Relaxed structures from a DFT study of an O vacancy holding one H in amorphous In-Ga-Zn oxide (In:Ga:Zn = 5:1:6)

They can include metastable forms and reference structures, such as a clean host or a free molecule. Learned potentials proposed many of the starting structures, and made any amorphous part.

A periodic cell (Ga6HIn30O89Zn36, charge +1), relaxed in r2SCAN:
162
Lattice="12.7801 0 0 0 12.7801 0 0 0 12.7801" pbc="T T T"
Zn 1.57 2.994 0.023
Zn 8.245 6.941 0.133
O 2.218 10.311 0.079
Zn 11.78 1.454 0.224
Zn 1.953 5.972 0.205
Zn 9.796 3.949 0.343
O 12.124 9.952 0.303
O 7.264 12.771 0.503
O 5.571 9.543 0.646
O 4.169 12.739 0.643
In 11.699 6.262 0.722
Zn 4.488 7.976 0.84
O 10.757 12.625 0.961
O 5.429 2.749 1.165
In 8.855 1.017 1.252
O 0.355 2.292 1.268
Zn 6.884 4.018 1.278
In 5.683 11.601 1.385
O 0.778 5.513 1.665
In 8.562 9.816 1.735
O 8.541 2.995 1.75
O 8.208 7.832 1.778
O 10.871 4.585 1.974
Zn 2.472 10.116 2.104
O 1.289 8.582 2.186
O 11.281 7.489 2.353
In 12.112 9.373 2.353
Zn 12.648 3.98 2.725
O 6.645 5.294 2.681
O 4.309 7.598 2.734
Zn 1.141 1.19 2.753
Ga 5.061 1.993 2.782
O 10.255 10.342 2.799
O 4.179 10.646 2.763
O 7.016 10.671 2.838
O 1.816 11.894 3.006
Zn 10.738 12.265 2.966
O 3.183 1.541 3.093
O 5.713 0.296 3.236
Zn 7.807 6.715 3.207
O 9.052 0.421 3.341
In 1.543 6.671 3.333
In 9.403 3.93 3.404
O 2.941 5.136 3.435
In 5.542 9.162 3.392
O 12.316 0.253 3.663
In 4.907 5.758 3.651
In 3.746 12.366 3.895
O 0.793 2.804 4.011
Ga 11.046 6.651 3.962
O 5.021 3.224 4.145
Zn 7.403 12.222 4.06
O 9.35 5.916 4.194
O 12.457 5.518 4.295
O 12.37 10.143 4.298
In 2.833 3.296 4.368
O 6.708 7.703 4.455
Ga 0.686 11.625 4.476
O 7.908 3.105 4.621
O 10.769 2.973 4.765
Zn 10.378 9.748 4.787
Zn 12.381 1.591 5.166
O 1.819 7.554 5.198
O 11.115 7.977 5.231
O 8.508 10.349 5.194
In 9.148 1.623 5.284
O 5.073 9.762 5.383
Zn 0.434 8.891 5.619
O 1.893 10.366 5.615
O 5.018 5.362 5.699
Zn 3.288 8.944 5.69
In 6.334 3.731 5.791
O 7.787 0.076 5.944
In 7.144 8.972 6.006
O 3.887 12.478 5.955
In 11.989 4.438 6.101
Zn 8.789 6.096 6.054
O 0.534 12.617 6.057
O 10.5 0.054 6.21
O 2.998 2.692 6.281
Ga 9.113 11.448 6.545
O 10.688 10.22 6.819
Zn 5.083 11.172 6.9
H 10.334 0.609 7
O 12.351 2.5 6.986
O 7.565 4.986 6.982
O 8.632 7.819 7.043
O 1.066 4.836 7.092
O 10.494 5.587 7.082
Zn 11.971 11.629 7.113
In 4.263 1.381 7.248
Zn 5.219 6.334 7.206
O 3.689 7.702 7.186
In 10.786 7.955 7.345
In 2.11 11.732 7.259
In 1.838 6.717 7.376
O 9.223 2.149 7.459
O 6.027 2.512 7.539
O 0.22 8.219 7.513
O 6.353 9.84 7.713
In 1.566 2.835 7.764
In 7.506 0.948 8.061
O 2.443 0.776 8.227
O 3.508 10.451 8.214
O 5.611 12.69 8.171
In 9.016 4.215 8.268
O 8.727 11.793 8.296
Zn 4.803 8.811 8.401
Zn 11.17 1.888 8.472
O 0.371 11.336 8.688
O 5.881 7.005 8.81
Zn 7.776 7.518 8.809
O 3.437 3 9.134
Zn 12.642 9.47 9.084
Zn 7.363 10.709 9.117
O 2.693 6.341 9.524
O 10.956 8.412 9.467
Zn 5.572 3.012 9.613
O 10.592 3.418 9.575
O 12.506 5.875 9.636
O 8.799 6 9.61
Zn 10.062 12.566 9.603
O 0.602 2.24 9.731
Zn 12.62 0.202 9.807
O 7.641 3.472 9.847
O 8.007 9.053 9.971
Zn 4.896 12.472 9.986
O 8.425 0.801 10.094
Zn 2.574 1.457 10.095
Zn 3.066 4.492 10.242
In 2.923 10.147 10.222
In 10.67 6.402 10.417
Zn 1.099 6.968 10.436
O 4.6 8.948 10.426
In 12.499 3.983 10.504
O 1.177 9.06 10.531
O 5.096 4.742 10.624
In 4.576 6.839 10.638
O 3.069 12.149 10.606
Zn 9.176 2.486 10.692
O 6.33 11.306 10.671
O 5.537 1.405 10.806
In 7.168 5.247 10.85
O 10.69 11.173 10.863
In 9.771 9.301 11.082
Zn 7.14 0.197 11.393
O 1.62 4.482 11.626
In 6.531 9.361 11.578
O 6.563 7.155 11.723
O 0.161 12.755 11.886
O 2.708 1.711 12.03
O 11.221 4.874 11.964
O 10.088 7.44 12.158
O 0.472 7.291 12.338
O 10.039 2.093 12.408
Ga 11.554 11.584 12.418
Zn 4.691 1.662 12.54
O 3.489 6.916 12.459
Ga 0.893 9.084 12.452
O 8.417 9.998 12.509
In 2.317 12.434 12.554
O 8.094 4.956 12.71

A periodic cell (Ga6HIn30O89Zn36, charge +1), relaxed in HSE06:
162
Lattice="12.7801 0 0 0 12.7801 0 0 0 12.7801" pbc="T T T"
Zn 1.586 2.959 0.012
Zn 8.26 6.946 0.108
Zn 11.762 1.439 0.228
Zn 1.997 5.975 0.245
O 2.185 10.308 0.157
Zn 9.793 3.958 0.348
O 12.117 9.922 0.342
O 7.259 0.003 0.503
O 5.584 9.563 0.61
O 4.17 12.72 0.619
In 11.741 6.248 0.736
Zn 4.543 7.968 0.85
O 10.732 12.629 0.967
O 0.359 2.258 1.246
O 5.422 2.746 1.153
In 8.831 1.035 1.256
Zn 6.879 4.026 1.27
In 5.68 11.597 1.377
O 0.793 5.511 1.689
In 8.552 9.802 1.722
O 8.54 3.008 1.753
O 8.247 7.822 1.759
O 10.882 4.569 1.975
Zn 2.451 10.106 2.159
O 1.277 8.564 2.295
O 11.285 7.457 2.352
In 12.1 9.335 2.38
O 6.606 5.333 2.633
Zn 12.652 3.972 2.731
O 4.362 7.609 2.74
Zn 1.123 1.177 2.76
Ga 5.064 2 2.774
O 10.248 10.33 2.779
O 4.184 10.653 2.766
O 7.016 10.67 2.818
O 1.817 11.907 3.046
Zn 10.717 12.261 2.97
O 3.191 1.545 3.079
O 5.706 0.301 3.222
Zn 7.79 6.722 3.191
O 9.049 0.444 3.332
In 9.416 3.918 3.403
In 1.506 6.652 3.383
In 5.541 9.183 3.422
O 2.927 5.146 3.471
In 4.891 5.748 3.63
O 12.298 0.24 3.681
In 3.75 12.379 3.877
O 0.801 2.792 4
Ga 11.02 6.638 3.965
Zn 7.409 12.233 4.039
O 5.021 3.23 4.133
O 9.331 5.898 4.184
In 2.837 3.28 4.347
O 12.436 5.517 4.313
O 12.353 10.148 4.297
O 6.769 7.776 4.44
Ga 0.67 11.622 4.489
O 7.896 3.112 4.59
O 10.754 2.975 4.782
Zn 10.366 9.762 4.787
Zn 12.37 1.591 5.18
O 1.808 7.551 5.223
O 11.082 7.978 5.215
O 8.516 10.386 5.204
In 9.12 1.648 5.298
O 5.062 9.757 5.392
Zn 0.426 8.898 5.613
O 1.871 10.368 5.626
O 5.101 5.394 5.658
Zn 3.275 8.957 5.715
In 6.346 3.729 5.787
O 7.786 0.083 5.922
O 3.875 12.49 5.931
In 7.184 8.996 6.004
In 11.983 4.435 6.117
Zn 8.791 6.07 6.064
O 0.523 12.61 6.067
O 10.49 0.14 6.323
O 3.03 2.729 6.268
Ga 9.124 11.498 6.545
O 10.678 10.253 6.805
Zn 5.074 11.172 6.883
O 12.409 2.52 6.976
O 7.597 4.94 6.989
O 8.631 7.809 7.04
H 10.258 0.755 7.055
O 1.06 4.877 7.082
O 10.504 5.582 7.079
Zn 11.951 11.667 7.13
In 4.252 1.377 7.227
Zn 5.2 6.333 7.195
O 3.677 7.684 7.193
In 2.109 11.752 7.238
In 10.766 7.952 7.319
O 9.119 2.146 7.431
In 1.826 6.734 7.365
O 5.99 2.51 7.519
O 0.193 8.18 7.49
In 1.618 2.922 7.741
O 6.355 9.832 7.691
In 7.475 0.958 8.045
O 2.45 0.788 8.21
O 3.496 10.434 8.153
O 5.599 12.692 8.154
In 9.04 4.155 8.264
O 8.695 11.803 8.29
Zn 4.829 8.789 8.383
Zn 11.563 1.871 8.675
O 0.4 11.216 8.653
O 5.884 6.996 8.798
Zn 7.781 7.504 8.813
O 3.427 3.025 9.136
Zn 12.647 9.373 9.063
Zn 7.338 10.708 9.098
O 10.917 8.419 9.431
O 2.706 6.35 9.544
Zn 5.565 3.015 9.608
O 10.629 3.389 9.568
O 8.808 5.979 9.601
Zn 9.986 12.572 9.606
O 0.608 2.433 9.654
O 12.499 5.955 9.672
O 7.649 3.471 9.848
Zn 12.507 12.568 9.915
O 8.005 9.063 9.961
Zn 4.878 12.476 9.974
O 8.4 0.809 10.097
Zn 2.495 1.487 10.057
In 2.92 10.112 10.132
Zn 3.078 4.505 10.267
In 10.648 6.434 10.412
O 4.592 8.94 10.398
In 12.512 4.082 10.523
Zn 1.139 6.972 10.484
O 1.182 9.069 10.547
O 5.117 4.753 10.621
In 4.599 6.841 10.641
O 3.054 12.085 10.575
Zn 9.201 2.477 10.67
O 6.318 11.305 10.657
O 5.518 1.4 10.796
In 7.183 5.239 10.838
O 10.746 11.17 10.87
In 9.76 9.317 11.06
Zn 7.111 0.197 11.391
In 6.54 9.373 11.562
O 1.637 4.489 11.669
O 6.586 7.166 11.688
O 0.167 12.665 11.911
O 2.679 1.659 11.988
O 11.218 4.915 11.971
O 10.092 7.48 12.126
O 10.029 2.099 12.418
O 0.515 7.303 12.383
Zn 4.674 1.651 12.532
O 3.544 6.893 12.474
Ga 0.89 9.102 12.456
O 8.432 10.015 12.499
Ga 11.533 11.547 12.489
In 2.345 12.382 12.516
O 8.097 4.961 12.692

A periodic cell (Ga6HIn30O89Zn36, charge +1), relaxed in r2SCAN:
162
Lattice="12.7801 0 0 0 12.7801 0 0 0 12.7801" pbc="T T T"
Zn 8.227 6.962 0.146
O 2.214 10.299 0.067
Zn 11.745 1.474 0.245
Zn 1.944 5.978 0.206
O 12.107 9.93 0.322
Zn 9.759 3.956 0.361
O 7.231 0.032 0.485
O 5.567 9.562 0.616
O 4.164 12.741 0.618
In 11.693 6.257 0.741
Zn 4.512 7.974 0.82
O 10.744 12.646 0.991
O 5.424 2.757 1.142
O 0.362 2.281 1.231
In 8.827 1.022 1.269
Zn 6.87 4.032 1.29
In 5.684 11.607 1.373
O 0.77 5.504 1.661
In 8.588 9.842 1.731
O 8.524 3.004 1.759
O 8.111 7.88 1.774
O 10.868 4.564 1.981
Zn 2.486 10.09 2.092
O 1.288 8.562 2.176
O 11.244 7.484 2.352
In 12.113 9.354 2.376
Zn 1.154 1.197 2.729
Zn 12.637 3.973 2.743
O 6.686 5.277 2.726
O 4.364 7.601 2.712
O 4.197 10.627 2.743
Ga 5.07 1.98 2.755
O 10.274 10.355 2.803
O 7.034 10.693 2.823
O 1.837 11.866 2.975
Zn 10.729 12.287 3.033
O 3.191 1.53 3.062
O 5.713 0.288 3.215
Zn 7.834 6.728 3.21
O 9.045 0.434 3.33
In 1.537 6.653 3.334
In 9.399 3.895 3.432
O 2.969 5.148 3.407
In 5.59 9.164 3.373
O 12.359 0.255 3.622
In 4.934 5.775 3.657
In 3.753 12.348 3.871
O 0.815 2.805 3.996
Ga 11.042 6.644 3.97
O 5.052 3.21 4.115
Zn 7.413 12.249 4.074
O 9.351 5.897 4.197
In 2.86 3.296 4.314
O 12.469 5.529 4.296
O 12.387 10.143 4.303
Ga 0.71 11.623 4.449
O 6.736 7.709 4.47
O 7.977 3.04 4.69
O 10.824 2.996 4.779
Zn 10.391 9.785 4.811
Zn 12.396 1.559 5.169
O 1.841 7.555 5.181
O 11.102 7.985 5.213
O 8.525 10.398 5.202
In 9.264 1.576 5.376
O 5.094 9.775 5.357
Zn 0.454 8.897 5.619
O 1.917 10.356 5.597
O 5.033 5.336 5.69
Zn 3.317 8.941 5.662
In 6.364 3.708 5.77
O 3.888 12.466 5.93
O 7.755 0.108 5.954
In 7.181 9.012 5.995
O 0.592 12.637 6.017
O 10.528 0.027 6.103
In 11.984 4.427 6.104
Zn 8.777 6.092 6.055
O 3.061 2.707 6.229
Ga 9.186 11.544 6.514
O 10.715 10.2 6.838
Zn 5.08 11.153 6.877
O 12.393 2.483 7.007
O 7.542 5.001 6.995
O 8.627 7.817 7.046
Zn 11.915 11.743 7.034
O 1.07 4.845 7.074
O 10.482 5.572 7.08
O 3.728 7.68 7.149
In 4.278 1.36 7.201
Zn 5.289 6.3 7.199
In 2.109 11.729 7.24
In 1.874 6.713 7.339
In 10.769 7.989 7.322
O 9.171 2.203 7.494
O 6.015 2.514 7.542
O 0.225 8.158 7.478
In 1.633 2.877 7.69
O 6.334 9.81 7.709
In 7.479 0.94 8.018
O 5.592 12.671 8.147
O 2.437 0.801 8.199
Zn 10.991 1.738 8.219
O 3.494 10.444 8.205
In 9.02 4.242 8.285
O 8.693 11.783 8.276
Zn 4.791 8.787 8.383
O 0.359 11.222 8.586
O 5.887 6.983 8.822
Zn 7.768 7.531 8.807
Zn 12.669 9.379 9.018
O 3.416 3.035 9.106
Zn 7.338 10.698 9.087
H 0.033 1.809 9.535
O 10.638 3.322 9.536
O 2.683 6.352 9.51
O 10.933 8.456 9.46
Zn 5.573 3.032 9.586
O 8.79 6.015 9.621
O 12.454 5.964 9.626
Zn 9.931 12.56 9.591
O 0.729 2.455 9.775
O 7.645 3.496 9.867
Zn 12.375 12.448 9.88
O 8.011 9.065 9.977
Zn 4.891 12.444 9.958
O 8.373 0.828 10.082
Zn 2.684 1.421 10.059
Zn 3.047 4.504 10.241
In 2.921 10.129 10.215
In 10.631 6.5 10.435
Zn 1.103 6.979 10.434
O 4.603 8.946 10.409
In 12.406 4.101 10.495
O 1.163 9.064 10.53
O 5.08 4.739 10.63
In 4.569 6.84 10.632
O 3.063 12.135 10.587
Zn 9.191 2.491 10.674
O 6.332 11.313 10.655
O 5.483 1.41 10.766
In 7.154 5.261 10.863
O 10.765 11.223 10.862
In 9.773 9.356 11.079
Zn 7.094 0.225 11.383
O 1.568 4.51 11.6
In 6.54 9.376 11.571
O 6.546 7.169 11.73
O 0.163 12.69 11.879
O 2.696 1.709 11.99
O 11.14 4.929 11.963
O 10.053 7.509 12.18
O 0.452 7.287 12.335
O 10.018 2.103 12.409
Zn 4.678 1.671 12.524
O 3.477 6.923 12.451
Ga 0.883 9.078 12.456
O 8.44 10.082 12.502
Ga 11.546 11.578 12.509
In 2.312 12.427 12.54
Zn 1.546 2.992 12.742
O 8.074 4.984 12.729

A periodic cell (Ga6HIn30O89Zn36, charge +1), relaxed in HSE06:
162
Lattice="12.7801 0 0 0 12.7801 0 0 0 12.7801" pbc="T T T"
Zn 8.245 6.966 0.126
O 2.186 10.3 0.119
Zn 1.973 5.978 0.216
Zn 11.732 1.462 0.255
O 12.11 9.928 0.339
Zn 9.761 3.966 0.371
O 7.229 0.038 0.484
O 5.571 9.57 0.589
O 4.167 12.71 0.605
In 11.735 6.24 0.749
Zn 4.553 7.959 0.832
O 10.728 12.645 0.973
O 5.427 2.745 1.15
O 0.364 2.27 1.219
In 8.814 1.033 1.266
Zn 6.874 4.032 1.301
In 5.685 11.593 1.37
O 0.792 5.508 1.677
In 8.574 9.818 1.73
O 8.532 3.01 1.775
O 8.179 7.852 1.771
O 10.882 4.556 1.986
Zn 2.468 10.089 2.127
O 11.27 7.459 2.349
O 1.282 8.552 2.269
In 12.107 9.332 2.381
Zn 1.145 1.191 2.731
Zn 12.653 3.968 2.739
O 6.643 5.296 2.71
O 4.401 7.609 2.724
O 4.199 10.631 2.748
Ga 5.074 1.979 2.763
O 10.268 10.338 2.782
O 7.029 10.682 2.812
O 1.843 11.874 3.009
Zn 10.719 12.278 3.01
O 3.199 1.532 3.06
O 5.709 0.283 3.209
Zn 7.811 6.724 3.208
O 9.045 0.444 3.312
In 9.424 3.885 3.437
In 1.512 6.644 3.372
In 5.577 9.182 3.41
O 2.954 5.151 3.454
O 12.35 0.244 3.618
In 4.911 5.774 3.65
In 3.755 12.355 3.858
O 0.828 2.797 3.99
Ga 11.028 6.637 3.968
O 5.053 3.188 4.135
Zn 7.42 12.265 4.052
O 9.344 5.882 4.187
In 2.865 3.28 4.315
O 12.455 5.529 4.313
O 12.373 10.146 4.293
O 6.776 7.767 4.464
Ga 0.693 11.623 4.455
O 7.99 3.05 4.687
O 10.825 2.993 4.792
Zn 10.385 9.789 4.802
Zn 12.395 1.562 5.163
O 1.818 7.546 5.209
O 11.074 7.98 5.208
O 8.529 10.416 5.21
In 9.26 1.589 5.384
O 5.073 9.763 5.374
Zn 0.44 8.904 5.617
O 1.887 10.36 5.615
O 5.092 5.353 5.664
Zn 3.29 8.951 5.695
In 6.382 3.712 5.766
O 7.763 0.127 5.945
O 3.877 12.477 5.911
In 7.209 9.025 6.001
O 0.584 12.641 6.015
O 10.524 0.05 6.108
In 11.987 4.433 6.117
Zn 8.797 6.082 6.061
O 3.058 2.718 6.233
Ga 9.19 11.567 6.508
O 10.715 10.213 6.832
Zn 5.068 11.154 6.868
O 12.414 2.502 7.005
O 7.566 4.979 6.992
O 8.631 7.814 7.048
Zn 11.911 11.758 7.044
O 1.063 4.856 7.095
O 10.489 5.556 7.085
In 4.278 1.361 7.175
Zn 5.246 6.306 7.192
O 3.699 7.665 7.165
In 2.102 11.75 7.226
In 1.843 6.723 7.34
In 10.756 8.017 7.313
O 9.159 2.208 7.5
O 6.007 2.507 7.525
O 0.204 8.155 7.479
In 1.643 2.894 7.694
O 6.338 9.806 7.692
In 7.476 0.94 8.006
O 5.589 12.678 8.126
O 2.456 0.809 8.193
Zn 10.992 1.766 8.201
O 3.483 10.437 8.157
In 9.016 4.24 8.294
O 8.683 11.792 8.262
Zn 4.809 8.774 8.371
O 0.371 11.223 8.584
O 5.88 6.986 8.809
Zn 7.766 7.521 8.811
Zn 12.655 9.383 9.011
O 3.391 3.059 9.107
Zn 7.339 10.693 9.07
O 10.916 8.458 9.445
H 0.026 1.835 9.55
O 10.64 3.335 9.541
O 2.686 6.37 9.529
Zn 5.577 3.033 9.586
O 8.793 6.009 9.629
Zn 9.914 12.546 9.597
O 12.451 5.978 9.655
O 0.716 2.479 9.781
O 7.646 3.504 9.87
Zn 4.899 12.438 9.942
Zn 12.383 12.43 9.897
Zn 2.696 1.435 10.05
O 8.007 9.069 9.972
O 8.36 0.828 10.071
In 2.914 10.112 10.14
Zn 3.049 4.526 10.25
In 10.626 6.509 10.429
O 4.588 8.944 10.39
In 12.401 4.119 10.5
Zn 1.11 6.982 10.456
O 1.162 9.082 10.528
O 5.093 4.753 10.614
In 4.583 6.848 10.632
O 6.336 11.307 10.639
O 3.07 12.093 10.565
Zn 9.196 2.481 10.664
O 5.465 1.405 10.759
In 7.158 5.256 10.868
O 10.756 11.206 10.874
In 9.757 9.353 11.073
Zn 7.085 0.217 11.377
O 1.566 4.502 11.617
In 6.54 9.383 11.558
O 6.56 7.176 11.705
O 0.169 12.657 11.884
O 2.696 1.667 11.981
O 11.154 4.948 11.972
O 10.064 7.523 12.15
O 10.007 2.114 12.418
O 0.488 7.304 12.361
Ga 0.874 9.103 12.438
Zn 4.681 1.647 12.535
O 3.53 6.889 12.466
O 8.431 10.055 12.507
Ga 11.543 11.566 12.514
In 2.335 12.388 12.506
Zn 1.56 2.961 12.729
O 8.072 4.982 12.723

A periodic cell (Ga6HIn30O89Zn36, charge +1), relaxed in r2SCAN:
162
Lattice="12.7801 0 0 0 12.7801 0 0 0 12.7801" pbc="T T T"
Zn 8.219 6.944 0.15
O 2.265 10.197 0.066
Zn 11.674 1.606 0.215
Zn 1.937 5.932 0.191
Zn 9.701 3.958 0.348
O 12.125 9.927 0.278
O 7.225 0.005 0.468
O 5.593 9.555 0.648
O 4.2 12.739 0.633
In 11.67 6.211 0.716
Zn 4.49 7.992 0.832
O 10.823 12.69 0.895
O 5.42 2.734 1.181
In 8.781 1.044 1.264
Zn 6.837 4.04 1.317
O 0.318 2.284 1.379
In 5.708 11.598 1.401
O 0.749 5.498 1.655
In 8.613 9.824 1.717
O 8.483 3.02 1.793
O 8.117 7.869 1.775
O 10.847 4.556 1.963
Zn 2.498 10.036 2.101
O 1.283 8.535 2.21
O 11.229 7.494 2.319
In 12.125 9.354 2.341
Zn 12.642 3.923 2.675
O 4.369 7.615 2.731
O 4.202 10.613 2.74
Zn 1.163 1.185 2.756
Ga 5.067 1.953 2.794
O 6.639 5.282 2.755
O 10.3 10.373 2.77
O 7.076 10.675 2.842
Zn 10.781 12.302 2.893
O 1.823 11.846 2.964
O 3.19 1.5 3.096
O 5.738 0.262 3.239
Zn 7.81 6.718 3.206
O 9.089 0.42 3.322
In 1.497 6.627 3.343
In 9.397 3.925 3.424
O 2.945 5.135 3.415
In 5.617 9.158 3.37
O 12.337 0.236 3.687
In 4.889 5.787 3.678
In 3.751 12.322 3.868
O 0.814 2.84 4.023
Ga 11.021 6.692 3.95
Zn 7.469 12.205 4.091
O 5.022 3.163 4.168
O 9.345 5.923 4.193
O 12.444 5.571 4.274
O 12.4 10.13 4.296
In 2.846 3.293 4.353
O 6.786 7.738 4.492
Ga 0.719 11.612 4.463
O 7.944 3.057 4.646
O 10.792 2.986 4.754
Zn 10.432 9.827 4.812
Zn 12.437 1.614 5.134
O 1.845 7.547 5.188
O 11.08 8.01 5.229
In 9.247 1.598 5.323
O 5.115 9.784 5.34
O 8.609 10.468 5.259
Zn 0.475 8.896 5.621
Zn 3.344 8.913 5.638
O 1.942 10.347 5.595
O 4.987 5.322 5.702
In 6.368 3.729 5.755
O 3.909 12.442 5.92
O 7.854 0.104 5.954
Zn 8.784 6.154 6.048
In 7.24 9.056 5.99
O 0.644 12.646 6.028
In 12.024 4.505 6.074
O 2.924 2.584 6.235
O 10.55 0.27 6.636
Ga 9.267 11.58 6.639
O 12.391 2.564 6.895
O 10.775 10.292 6.862
Zn 5.084 11.125 6.865
O 1.112 4.863 7.044
O 7.478 5.111 6.967
O 10.473 5.587 7.074
O 3.769 7.662 7.123
O 8.667 7.867 7.075
Zn 12.003 11.797 7.09
In 4.28 1.358 7.16
Zn 5.372 6.27 7.208
In 2.17 11.712 7.234
In 10.808 7.994 7.349
O 8.961 2.352 7.386
In 1.908 6.725 7.352
O 5.979 2.529 7.52
O 0.238 8.223 7.507
In 1.571 2.855 7.748
O 6.317 9.762 7.696
Zn 10.847 1.962 7.883
In 7.455 0.958 7.995
O 5.618 12.647 8.12
O 3.515 10.419 8.245
O 2.613 0.703 8.306
In 8.932 4.304 8.273
O 8.608 11.765 8.344
Zn 4.779 8.747 8.386
O 0.379 11.399 8.662
Zn 7.777 7.569 8.826
O 5.91 6.959 8.857
Zn 12.666 9.504 9.049
O 3.419 3.133 9.059
Zn 7.193 10.697 9.097
O 10.538 3.166 9.446
O 2.665 6.398 9.508
O 10.99 8.397 9.49
O 0.682 2.094 9.566
Zn 5.524 3.079 9.558
O 12.453 5.686 9.637
O 8.79 6.023 9.629
O 7.574 3.523 9.846
Zn 0.633 0.117 9.892
Zn 4.758 12.432 9.871
O 8.021 9.111 9.982
Zn 9.483 12.212 10.015
O 8.258 0.841 10.098
Zn 2.775 1.616 10.116
Zn 3.007 4.542 10.262
In 2.927 10.067 10.266
In 10.68 6.38 10.433
Zn 1.016 6.842 10.419
O 4.633 8.933 10.419
In 12.359 3.758 10.49
O 1.147 9.026 10.502
O 2.96 12.085 10.6
O 5.329 1.43 10.734
Zn 9.094 2.506 10.671
O 5.05 4.754 10.662
In 4.547 6.844 10.659
O 6.227 11.334 10.67
In 7.119 5.292 10.861
O 10.743 11.179 10.861
In 9.802 9.266 11.106
Zn 6.888 0.293 11.398
O 1.604 4.481 11.616
In 6.547 9.387 11.589
O 6.548 7.191 11.742
H 12.451 2.419 11.764
O 11.082 4.865 11.941
O 0.347 12.569 11.854
O 2.667 1.694 12.046
O 10.052 7.44 12.166
O 0.42 7.25 12.304
O 9.81 2.082 12.419
Ga 0.884 9.036 12.414
Ga 11.656 11.605 12.419
O 3.453 6.944 12.472
O 8.457 10.066 12.491
Zn 4.609 1.717 12.564
In 2.365 12.366 12.599
Zn 1.402 2.932 12.736
O 8.009 4.977 12.735

A periodic cell (Ga6HIn30O89Zn36, charge +1), relaxed in HSE06:
162
Lattice="12.7801 0 0 0 12.7801 0 0 0 12.7801" pbc="T T T"
Zn 8.231 6.956 0.134
O 2.243 10.19 0.128
Zn 11.646 1.635 0.235
Zn 1.966 5.927 0.207
O 12.135 9.932 0.293
Zn 9.69 3.985 0.366
O 7.221 0.012 0.472
O 5.596 9.571 0.618
O 4.198 12.712 0.625
In 11.706 6.2 0.725
Zn 4.519 7.994 0.845
O 10.827 12.699 0.869
O 5.417 2.726 1.188
In 8.755 1.069 1.265
Zn 6.828 4.048 1.331
O 0.321 2.285 1.366
In 5.705 11.588 1.397
O 0.767 5.507 1.674
In 8.597 9.805 1.72
O 8.479 3.037 1.815
O 8.18 7.845 1.778
O 10.858 4.551 1.973
Zn 2.475 10.036 2.141
O 11.252 7.472 2.319
O 1.271 8.526 2.31
In 12.118 9.336 2.342
Zn 12.663 3.915 2.661
O 6.589 5.307 2.744
O 4.395 7.633 2.745
O 10.293 10.361 2.747
O 4.202 10.62 2.746
Zn 1.152 1.18 2.756
Ga 5.067 1.952 2.799
O 7.068 10.667 2.834
Zn 10.77 12.3 2.86
O 1.827 11.856 2.998
O 3.194 1.503 3.092
O 5.733 0.259 3.23
Zn 7.785 6.718 3.209
O 9.085 0.433 3.297
In 9.419 3.917 3.434
In 1.472 6.619 3.386
In 5.6 9.183 3.413
O 2.93 5.14 3.466
O 12.323 0.228 3.68
In 4.862 5.803 3.677
Ga 11.005 6.685 3.949
In 3.75 12.331 3.856
O 0.827 2.833 4.014
Zn 7.473 12.224 4.066
O 5.019 3.13 4.194
O 9.335 5.91 4.188
O 12.428 5.574 4.3
O 12.383 10.135 4.287
In 2.852 3.275 4.355
O 6.814 7.791 4.488
Ga 0.7 11.615 4.464
O 7.958 3.071 4.654
O 10.785 2.971 4.763
Zn 10.425 9.826 4.8
Zn 12.432 1.625 5.124
O 1.822 7.539 5.223
O 11.056 8.004 5.227
In 9.24 1.608 5.331
O 8.613 10.478 5.266
O 5.089 9.776 5.36
Zn 0.459 8.902 5.619
O 1.909 10.353 5.611
O 5.035 5.333 5.677
Zn 3.315 8.926 5.68
In 6.378 3.728 5.753
O 7.866 0.116 5.942
O 3.897 12.458 5.903
In 7.271 9.062 5.997
O 0.637 12.655 6.02
In 12.027 4.522 6.095
Zn 8.801 6.139 6.058
O 2.922 2.6 6.247
O 10.549 0.279 6.636
Ga 9.275 11.595 6.631
O 12.401 2.59 6.89
O 10.773 10.298 6.859
Zn 5.072 11.127 6.858
O 7.495 5.089 6.969
In 4.278 1.36 7.144
O 1.1 4.882 7.075
O 10.475 5.571 7.083
O 3.752 7.64 7.136
O 8.673 7.86 7.079
Zn 12.002 11.804 7.082
Zn 5.347 6.267 7.205
In 2.166 11.738 7.213
In 10.798 8.016 7.345
O 8.957 2.348 7.397
In 1.885 6.739 7.362
O 5.974 2.517 7.505
O 0.219 8.221 7.512
O 6.328 9.758 7.677
In 1.575 2.882 7.751
Zn 10.852 1.989 7.868
In 7.454 0.954 7.984
O 5.622 12.649 8.1
O 3.499 10.399 8.175
O 2.641 0.696 8.309
In 8.921 4.296 8.283
O 8.608 11.772 8.329
Zn 4.808 8.726 8.367
O 0.382 11.406 8.648
O 5.911 6.959 8.847
Zn 7.783 7.557 8.835
Zn 12.651 9.508 9.046
O 3.408 3.156 9.058
Zn 7.2 10.689 9.077
O 10.536 3.17 9.453
O 2.663 6.418 9.526
O 10.975 8.395 9.481
O 0.686 2.103 9.55
Zn 5.524 3.079 9.562
O 8.794 6.01 9.639
O 12.445 5.676 9.671
Zn 0.633 0.118 9.886
O 7.571 3.53 9.853
Zn 4.778 12.435 9.863
O 8.025 9.115 9.977
Zn 9.482 12.199 9.998
O 8.261 0.836 10.09
Zn 2.781 1.636 10.101
In 2.921 10.041 10.165
Zn 3.014 4.566 10.267
In 10.675 6.379 10.438
Zn 1.016 6.823 10.449
O 4.624 8.932 10.392
In 12.346 3.753 10.5
O 1.146 9.05 10.499
O 5.062 4.774 10.65
O 2.992 12.025 10.576
O 5.328 1.426 10.734
Zn 9.092 2.496 10.667
In 4.56 6.855 10.664
O 6.247 11.33 10.652
In 7.121 5.289 10.868
O 10.726 11.169 10.878
In 9.792 9.263 11.104
Zn 6.895 0.283 11.393
O 1.615 4.474 11.632
In 6.549 9.396 11.574
H 12.45 2.381 11.73
O 6.564 7.202 11.715
O 0.374 12.52 11.827
O 2.668 1.649 12.025
O 11.093 4.878 11.96
O 10.067 7.449 12.145
O 0.453 7.266 12.327
O 9.787 2.11 12.438
Ga 0.882 9.061 12.396
Ga 11.666 11.604 12.416
O 3.503 6.915 12.488
O 8.449 10.032 12.498
Zn 4.605 1.695 12.573
In 2.395 12.313 12.553
Zn 1.411 2.893 12.708
O 7.997 4.985 12.733
